Relaxed structures: Al0.125Ga0.875As0.625Sb0.375/In0.5625Ga0.4375As0.8125Sb0.1875 on InP(001)

Each layer is strained to the substrate's lattice, and an alloy is one quasirandom cell.

A superlattice of the two layers (Al2As36Ga31In15Sb12), relaxed in r2SCAN:
96
Lattice="8.3226 0 0 0 8.3226 0 0 0 35.5341" pbc="T T T"
Ga 8.314 0.042 0.73
Ga 0.019 4.136 0.784
Ga 4.131 4.235 0.918
Ga 4.16 8.253 0.88
As 2.034 0.017 2.191
As 2.036 4.156 2.247
As 6.276 4.167 2.174
As 6.282 8.321 2.161
Ga 6.256 2.078 3.532
Ga 6.346 6.249 3.507
Ga 2.066 2.073 3.618
Ga 1.964 6.26 3.571
As 4.206 2.079 4.945
As 8.28 2.077 4.961
As 8.281 6.248 4.999
Sb 4.19 6.252 4.994
Ga 8.236 0.014 6.345
Al 8.223 4.149 6.335
Ga 4.267 0.122 6.435
Al 4.278 4.032 6.439
As 6.283 0.039 7.849
Sb 2.059 0.045 7.861
Sb 2.054 4.116 7.86
As 6.287 4.123 7.857
Ga 6.254 6.25 9.186
Ga 6.348 2.074 9.302
Ga 2.084 6.243 9.351
Ga 1.96 2.081 9.478
Sb 4.195 2.076 10.836
Sb 4.21 6.249 10.835
Sb 8.287 6.254 10.844
As 8.275 2.072 10.866
Ga 8.295 4.064 12.308
Ga 4.186 0.008 12.411
Ga 8.303 0.101 12.35
Ga 4.198 4.156 12.391
As 2.078 0.032 13.737
As 2.063 4.135 13.672
As 6.272 4.129 13.748
As 6.253 0.037 13.771
Ga 2.016 6.213 15.035
Ga 2.1 2.118 15.126
Ga 6.326 6.239 15.059
Ga 6.231 2.091 15.177
As 0.013 6.228 16.435
As 0.021 2.082 16.463
As 4.149 2.173 16.561
Sb 4.172 6.165 16.558
In 8.301 4.163 18.037
In 0.063 8.304 18.01
Ga 4.19 4.067 18.138
In 4.096 0.102 18.153
As 2.147 4.16 19.495
As 6.189 4.093 19.619
As 2.03 8.29 19.717
Sb 6.295 0.071 19.805
In 1.981 2.15 21.135
Ga 6.348 2.242 21.221
In 2.09 6.135 21.216
In 6.223 6.091 21.34
Sb 4.235 2.192 22.727
As 8.251 2.245 22.758
As 0.034 6.112 22.858
As 4.116 6.086 22.88
In 0.025 0.046 24.228
Ga 8.312 4.148 24.331
In 4.092 8.261 24.293
Ga 4.169 4.177 24.399
As 2.069 4.078 25.696
As 6.249 4.169 25.79
As 2.057 0.103 25.889
Sb 6.228 8.299 25.995
Ga 2.094 2.165 27.237
Ga 6.227 2.227 27.325
In 2.09 6.181 27.27
Ga 6.235 6.075 27.359
As 0.025 2.158 28.613
As 4.138 2.232 28.695
As 8.241 6.164 28.722
As 4.246 6.086 28.808
In 0.019 0.022 30.125
In 4.139 0.031 30.155
Ga 4.176 4.12 30.306
In 8.308 4.133 30.33
As 2.18 4.181 31.735
As 2.065 8.28 31.725
As 6.151 4.074 31.842
Sb 6.255 0.089 31.912
In 2.021 2.068 33.245
Ga 6.295 2.198 33.412
In 2.097 6.232 33.365
In 6.219 6.135 33.474
Sb 4.196 2.098 34.946
As 8.274 2.121 34.862
As 0.03 6.222 34.984
As 4.125 6.231 35.038
